Relaxed structures: GaAs/In0.25Al0.25Ga0.5As0.3125P0.6875 on GaAs(001)

Each layer is strained to the substrate's lattice, and an alloy is one quasirandom cell.

Bulk In0.25Al0.25Ga0.5As0.3125P0.6875, strained in its (001) plane (4 Al, 5 As, 8 Ga, 4 In and 11 P atoms), relaxed in r2SCAN+rVV10:
32
Lattice="7.9917 0 0 0 7.9917 0 0 0 11.1663" pbc="T T T"
Ga 3.998 0.005 0.713
Ga 0.024 4.027 0.726
In 3.974 3.978 0.671
Ga 7.987 7.959 0.757
P 2.004 7.975 2.038
P 5.983 7.984 2.058
P 1.916 4.021 2.158
As 6.076 4.012 2.195
Ga 6.004 1.911 3.422
Ga 1.981 1.953 3.377
Ga 1.986 6.054 3.462
Al 5.999 6.092 3.512
As 0 1.889 4.801
As 3.99 1.894 4.779
P 0.011 6.117 4.822
P 3.98 6.108 4.799
In 3.98 4.031 6.245
In 0.017 4.027 6.261
Ga 0.003 7.97 6.29
Al 4.002 7.958 6.281
P 1.996 0.068 7.58
P 6.006 7.968 7.657
P 2.007 3.907 7.784
As 5.987 4.014 7.877
Ga 2.021 1.927 9.057
Al 5.966 1.898 9.093
In 1.98 6.047 9.113
Al 6.015 6.089 9.155
P 3.983 1.866 10.409
As 0.011 1.969 10.495
P 4.083 6.115 10.492
P 7.912 6.017 10.58

A superlattice of the two layers (5 Al, 32 As, 38 Ga, 5 In and 16 P atoms), relaxed in r2SCAN:
96
Lattice="7.9917 0 0 0 7.9917 0 0 0 33.7033" pbc="T T T"
Ga 3.989 4.047 0.661
Ga 0.001 4.05 0.662
Ga 0.013 7.937 0.707
Ga 3.974 7.943 0.673
As 1.996 4.015 2.088
As 5.991 4.015 2.078
As 2.002 7.975 2.118
As 5.983 7.977 2.087
Ga 1.998 2.005 3.498
Ga 5.991 2.001 3.486
Ga 1.999 5.989 3.531
Ga 5.99 5.995 3.517
As 3.997 2.002 4.913
As 7.987 2 4.913
As 3.998 5.991 4.937
As 7.987 5.993 4.934
Ga 3.997 0.005 6.338
Ga 7.99 0.004 6.34
Ga 3.998 3.992 6.341
Ga 7.989 3.993 6.342
As 1.999 0.003 7.758
As 5.992 0.003 7.76
As 2 3.994 7.756
As 5.991 3.994 7.757
Ga 2.002 2.001 9.177
Ga 5.992 2.001 9.176
Ga 2.002 5.992 9.175
Ga 5.991 5.992 9.174
As 0 2.007 10.583
As 3.999 2.001 10.599
As 0 5.986 10.584
As 3.998 5.993 10.602
Ga 4.003 0.004 12.017
Ga 7.99 0.003 11.978
Ga 0.002 3.995 12.015
Ga 3.998 3.994 12.025
As 1.978 0.007 13.397
As 6.021 0.006 13.42
As 1.996 3.993 13.441
As 6.001 3.994 13.444
Ga 1.981 1.979 14.845
Ga 1.981 6.018 14.823
Ga 6.02 6.005 14.845
Ga 6.022 1.99 14.861
As 3.994 1.914 16.223
As 3.991 6.082 16.194
As 0.015 2.006 16.315
As 0.016 5.991 16.287
Ga 0.051 4.012 17.744
In 3.957 4.012 17.735
Ga 0.005 7.982 17.715
Ga 3.994 7.98 17.709
P 1.998 7.978 19.04
P 5.995 7.962 19.036
P 1.908 4.018 19.213
As 6.091 4.026 19.204
Ga 1.98 1.943 20.408
Ga 6.005 1.9 20.409
Ga 1.974 6.062 20.486
Al 6.01 6.095 20.528
As 4.001 1.888 21.792
As 7.981 1.881 21.818
P 3.984 6.112 21.809
P 0.007 6.121 21.855
In 0.009 4.021 23.285
In 3.987 4.031 23.261
Al 4.004 7.956 23.299
Ga 7.99 7.971 23.32
P 1.999 0.068 24.599
P 6 7.967 24.683
P 2.008 3.907 24.805
As 5.983 4.016 24.912
Ga 2.022 1.923 26.081
Al 5.963 1.891 26.123
In 1.98 6.049 26.14
Al 6.01 6.098 26.188
P 3.981 1.852 27.44
As 0.009 1.957 27.521
P 4.081 6.128 27.529
P 7.909 6.031 27.611
In 3.977 3.973 28.842
Ga 3.995 0.007 28.943
Ga 0.019 4.025 28.898
Ga 7.986 7.962 28.98
P 1.914 4.015 30.311
P 2.001 7.976 30.282
P 5.983 7.99 30.302
As 6.072 4 30.362
Ga 1.972 1.992 31.582
Ga 6.005 1.938 31.654
Ga 1.987 6.005 31.656
Al 5.996 6.053 31.702
As 0.012 1.975 33.042
As 3.972 1.996 33.004
P 0.006 6.019 33.015
P 3.981 6 32.997
